Relaxed structures: Fm-3m Pt(111) on P4/mmm NbRu(101)

10 cells of Pt(111) on 5 of NbRu(101), with [21-3] along [12-1]; the film is strained by +3.6% and −0.3% in the plane and −2.0% along its normal. The learned potential PET-MAD placed the film on the substrate, for up to three pairs of terminations. DFT then relaxed up to 6 Å on each side of the interface, with the rest of the substrate held and the rest of the film rigid, and the same atoms of each slab alone.

The interface (Nb30Pt60Ru30), relaxed in r2SCAN+rVV10:
120
Lattice="-6.0773 4.559 0 -3.0387 -9.118 0 0 0 38.4" pbc="T T F"
Nb -6.076 -6.012 6.837
Nb -3.038 -6.012 6.837
Nb -6.076 -1.453 6.837
Nb -3.038 -1.453 6.837
Nb -6.076 3.106 6.837
Ru -7.59 -3.727 7.07
Ru -4.551 -3.727 7.07
Ru -1.513 -3.727 7.07
Ru -4.551 0.832 7.07
Ru -1.513 0.832 7.07
Nb -3.036 -8.295 9.141
Ru -4.559 -6.008 9.053
Nb -6.075 -3.736 9.141
Nb -3.036 -3.736 9.141
Ru -7.598 -1.449 9.053
Ru -4.559 -1.449 9.053
Ru -1.52 -1.449 9.053
Nb -6.075 0.823 9.141
Nb -3.036 0.823 9.141
Ru -4.559 3.11 9.053
Nb -6.077 -6.076 11.385
Nb -3.039 -6.076 11.385
Ru -7.597 -3.796 11.385
Ru -4.558 -3.796 11.385
Ru -1.519 -3.796 11.385
Nb -6.077 -1.517 11.385
Nb -3.039 -1.517 11.385
Ru -4.558 0.763 11.385
Ru -1.519 0.763 11.385
Nb -6.077 3.042 11.385
Ru -4.558 -6.004 13.486
Ru -4.569 3.098 13.483
Nb -6.131 -3.886 13.614
Ru -7.614 -1.626 13.626
Nb -3.301 -8.438 13.703
Nb -2.918 -3.933 13.65
Ru -4.506 -1.752 13.69
Ru -1.463 -1.768 13.73
Nb -5.822 0.625 13.706
Nb -3.041 0.667 13.769
Ru -4.547 -3.967 15.738
Ru -7.628 -3.941 15.719
Nb -6.035 -6.494 15.881
Ru -1.481 -4.097 15.902
Nb -6.145 -1.799 15.911
Nb -5.711 2.671 15.89
Nb -3.343 -6.375 15.995
Nb -2.914 -1.902 16.031
Ru -4.485 0.212 16.088
Ru -1.448 0.225 16.058
Ru -7.699 -1.792 17.934
Nb -5.936 -4.504 18.044
Ru -4.722 -2.019 18.035
Ru -1.203 -1.903 18.04
Nb -8.696 -4.309 18.146
Ru -4.504 -6.994 18.223
Ru -4.378 2.223 18.215
Nb -3.253 -4.229 18.323
Nb -6.13 0.334 18.259
Nb -2.961 -0.013 18.416
Pt -2.751 -2.209 20.203
Pt -7.187 -5.262 20.344
Pt -1.644 -4.76 20.337
Pt -5.138 -3.427 20.324
Pt -0.996 -0.069 20.313
Pt -7.906 -2.792 20.355
Pt -4.985 -0.724 20.376
Pt -6.006 1.918 20.434
Pt -4.104 -5.891 20.491
Pt -3.172 1.441 20.545
Pt -4.63 -7.724 22.701
Pt -2.541 -5.928 22.717
Pt -5.382 -4.956 22.677
Pt -8.088 -4.118 22.707
Pt -3.213 -3.219 22.654
Pt -5.916 -2.238 22.654
Pt -1.109 -1.417 22.686
Pt -3.712 -0.417 22.706
Pt -6.507 0.429 22.715
Pt -4.452 2.293 22.754
Pt -3.076 -7.481 24.942
Pt -5.806 -6.559 24.92
Pt -3.699 -4.739 24.913
Pt -6.427 -3.825 24.919
Pt -1.577 -2.934 24.927
Pt -4.292 -2.001 24.909
Pt -7.028 -1.101 24.938
Pt -2.152 -0.179 24.937
Pt -4.896 0.721 24.947
Pt -5.527 3.459 24.946
Pt -4.203 -6.305 27.128
Pt -6.937 -5.393 27.128
Pt -2.076 -4.482 27.128
Pt -4.811 -3.57 27.128
Pt -7.545 -2.658 27.128
Pt -2.683 -1.746 27.128
Pt -5.418 -0.834 27.128
Pt -0.556 0.078 27.128
Pt -3.291 0.989 27.128
Pt -6.026 1.901 27.128
Pt -4.715 -7.844 29.327
Pt -2.588 -6.021 29.327
Pt -5.323 -5.109 29.327
Pt -8.057 -4.197 29.327
Pt -3.196 -3.285 29.327
Pt -5.93 -2.373 29.327
Pt -1.068 -1.462 29.327
Pt -3.803 -0.55 29.327
Pt -6.538 0.362 29.327
Pt -4.411 2.186 29.327
Pt -3.101 -7.558 31.567
Pt -5.835 -6.646 31.567
Pt -3.708 -4.822 31.567
Pt -6.443 -3.91 31.567
Pt -1.581 -2.999 31.567
Pt -4.316 -2.087 31.567
Pt -7.051 -1.175 31.567
Pt -2.189 -0.263 31.567
Pt -4.924 0.649 31.567
Pt -5.531 3.384 31.567

The strained slab of Fm-3m Pt(111) alone (Pt60), relaxed in r2SCAN+rVV10:
60
Lattice="-6.0773 4.559 0 -3.0387 -9.118 0 0 0 25.6" pbc="T T F"
Pt -4.146 -6.198 7.298
Pt -6.881 -5.286 7.299
Pt -2.019 -4.374 7.298
Pt -4.754 -3.463 7.298
Pt -7.489 -2.55 7.298
Pt -2.627 -1.639 7.298
Pt -5.362 -0.727 7.298
Pt -0.5 0.185 7.298
Pt -3.234 1.096 7.298
Pt -5.97 2.009 7.298
Pt -4.672 -7.751 9.528
Pt -2.545 -5.927 9.528
Pt -5.28 -5.016 9.528
Pt -8.015 -4.104 9.528
Pt -3.153 -3.192 9.528
Pt -5.887 -2.28 9.528
Pt -1.026 -1.368 9.528
Pt -3.76 -0.457 9.528
Pt -6.495 0.455 9.528
Pt -4.368 2.279 9.528
Pt -3.074 -7.484 11.716
Pt -5.809 -6.572 11.716
Pt -3.682 -4.749 11.716
Pt -6.416 -3.837 11.716
Pt -1.554 -2.925 11.716
Pt -4.289 -2.013 11.716
Pt -7.024 -1.102 11.716
Pt -2.162 -0.19 11.716
Pt -4.896 0.722 11.716
Pt -5.504 3.457 11.716
Pt -4.206 -6.303 13.9
Pt -6.941 -5.391 13.9
Pt -2.079 -4.479 13.9
Pt -4.814 -3.568 13.9
Pt -7.548 -2.656 13.9
Pt -2.687 -1.744 13.9
Pt -5.421 -0.832 13.9
Pt -0.56 0.08 13.9
Pt -3.294 0.992 13.9
Pt -6.029 1.903 13.9
Pt -4.718 -7.842 16.099
Pt -2.591 -6.018 16.099
Pt -5.326 -5.106 16.099
Pt -8.061 -4.195 16.099
Pt -3.199 -3.283 16.099
Pt -5.934 -2.371 16.099
Pt -1.072 -1.459 16.099
Pt -3.807 -0.547 16.099
Pt -6.541 0.364 16.099
Pt -4.414 2.188 16.099
Pt -3.104 -7.555 18.339
Pt -5.839 -6.644 18.339
Pt -3.712 -4.82 18.339
Pt -6.446 -3.908 18.339
Pt -1.585 -2.996 18.339
Pt -4.319 -2.084 18.339
Pt -7.054 -1.173 18.339
Pt -2.192 -0.261 18.339
Pt -4.927 0.651 18.339
Pt -5.535 3.386 18.339
